Relaxed surfaces of GaTaRu2 (Fm-3m)

Miller indices refer to the conventional cell with roughly a = 6.2 Å. A slab's termination, or an adsorbate's site, needn't be the most stable one. Unless it was free, the lattice is the bulk crystal's, which may come from another functional.

A (110) slab (7 Ga, 14 Ru and 7 Ta atoms), relaxed in r2SCAN:
28
Lattice="4.3488 0 0 0 6.1501 0 0 0 27.9464" pbc="T T F"
Ga 0 0 7.251
Ru 2.174 1.487 7.548
Ta 0 3.075 7.52
Ru 2.174 4.663 7.548
Ta 2.174 0 9.604
Ru 0 1.546 9.616
Ga 2.174 3.075 9.609
Ru 0 4.604 9.616
Ga 0 0 11.805
Ru 2.174 1.54 11.808
Ta 0 3.075 11.789
Ru 2.174 4.61 11.808
Ta 2.174 0 13.973
Ru 0 1.539 13.973
Ga 2.174 3.075 13.973
Ru 0 4.611 13.973
Ga 0 0 16.142
Ru 2.174 1.54 16.138
Ru 2.174 4.61 16.138
Ta 0 3.075 16.157
Ta 2.174 0 18.342
Ru 0 1.546 18.331
Ga 2.174 3.075 18.337
Ru 0 4.604 18.331
Ru 2.174 1.487 20.398
Ta 0 3.075 20.427
Ru 2.174 4.663 20.398
Ga 0 0 20.695

A (331) slab (16 Ga, 32 Ru and 16 Ta atoms), relaxed in r2SCAN:
64
Lattice="4.3488 0 0 0 18.956 0 0 0 26.1875" pbc="T T F"
Ga 0 18.881 7.576
Ru 0 7.869 7.922
Ru 2.174 17.448 7.961
Ta 2.174 6.44 8.333
Ta 0 15.902 8.279
Ru 2.174 14.394 8.634
Ga 2.174 3.393 8.674
Ru 0 4.897 8.653
Ga 0 12.896 8.66
Ru 0 2.039 9.24
Ru 2.174 11.508 9.26
Ta 2.174 0.564 9.446
Ta 0 9.978 9.523
Ru 2.174 8.479 9.902
Ru 0 17.922 9.959
Ga 0 6.973 10.297
Ga 2.174 16.45 10.292
Ru 0 14.948 10.634
Ru 2.174 5.473 10.654
Ta 0 3.959 10.998
Ta 2.174 13.435 10.961
Ru 2.174 2.51 11.347
Ru 0 11.955 11.337
Ga 0 0.997 11.667
Ga 2.174 10.485 11.664
Ru 0 8.993 12.006
Ru 2.174 18.471 12.002
Ta 2.174 7.491 12.386
Ta 0 16.975 12.407
Ru 0 6.001 12.743
Ru 2.174 15.464 12.728
Ga 2.174 4.488 13.108
Ga 0 13.969 13.079
Ru 2.174 12.456 13.445
Ru 0 2.993 13.459
Ta 2.174 1.482 13.78
Ta 0 10.966 13.801
Ru 2.174 9.464 14.181
Ru 0 18.942 14.186
Ga 0 7.972 14.524
Ga 2.174 17.46 14.52
Ru 0 15.947 14.841
Ru 2.174 6.502 14.85
Ta 0 5.022 15.227
Ta 2.174 14.499 15.19
Ru 0 12.984 15.534
Ru 2.174 3.509 15.553
Ga 0 2.007 15.895
Ga 2.174 11.484 15.891
Ru 2.174 0.535 16.229
Ru 0 9.978 16.285
Ta 2.174 8.479 16.664
Ta 0 17.893 16.742
Ru 0 6.949 16.928
Ru 2.174 16.418 16.948
Ga 2.174 5.561 17.528
Ru 2.174 13.56 17.534
Ga 0 15.064 17.513
Ru 0 4.063 17.553
Ta 2.174 2.555 17.908
Ta 0 12.017 17.855
Ru 0 1.009 18.226
Ru 2.174 10.589 18.265
Ga 2.174 18.532 18.611

A (111) slab (4 Ga, 8 Ru and 4 Ta atoms), relaxed in r2SCAN with the first 6 atoms held:
16
Lattice="4.3488 0 0 -2.1744 3.7662 0 0 0 28.2154" pbc="T T F"
Ta 2.174 1.255 11.888
Ru 0 0 12.776
Ga 0 2.511 13.664
Ru 2.174 1.255 14.552
Ta 0 0 15.439
Ru 0 2.511 16.327
Ru 0 0 7.572
Ta 0 2.511 8.396
Ru 2.174 1.255 9.225
Ga 0 0 10.118
Ru 0 2.511 11.002
Ga 2.174 1.255 17.208
Ru 0 0 18.022
Ta 0 2.511 19.067
Ru 2.174 1.255 19.774
Ga 0 0 20.584

A (100) slab (10 Ga, 20 Ru and 10 Ta atoms), relaxed in r2SCAN:
40
Lattice="6.1501 0 0 0 6.1501 0 0 0 30.2753" pbc="T T F"
Ru 1.538 1.538 7.7
Ru 1.538 4.613 7.7
Ga 6.058 0 8.896
Ga 3.167 3.075 8.896
Ta 3.008 0 8.999
Ta 0.067 3.075 8.999
Ru 1.538 1.538 10.528
Ru 4.613 1.538 10.495
Ru 1.538 4.613 10.528
Ru 4.613 4.613 10.495
Ta 6.147 0 12.045
Ta 3.078 3.075 12.045
Ga 3.101 0 12.075
Ga 6.124 3.075 12.075
Ru 1.538 1.538 13.595
Ru 4.613 1.538 13.603
Ru 1.538 4.613 13.595
Ru 4.613 4.613 13.603
Ga 0.004 0 15.138
Ta 3.068 0 15.138
Ta 0.007 3.075 15.138
Ga 3.071 3.075 15.138
Ru 1.538 1.538 16.68
Ru 4.613 1.538 16.672
Ru 1.538 4.613 16.68
Ru 4.613 4.613 16.672
Ga 3.101 0 18.2
Ta 6.147 0 18.23
Ta 3.078 3.075 18.23
Ga 6.124 3.075 18.2
Ru 1.538 1.538 19.747
Ru 1.538 4.613 19.747
Ru 4.613 1.538 19.781
Ru 4.613 4.613 19.781
Ta 3.008 0 21.276
Ta 0.067 3.075 21.276
Ga 6.058 0 21.379
Ga 3.167 3.075 21.379
Ru 1.538 1.538 22.575
Ru 1.538 4.613 22.575
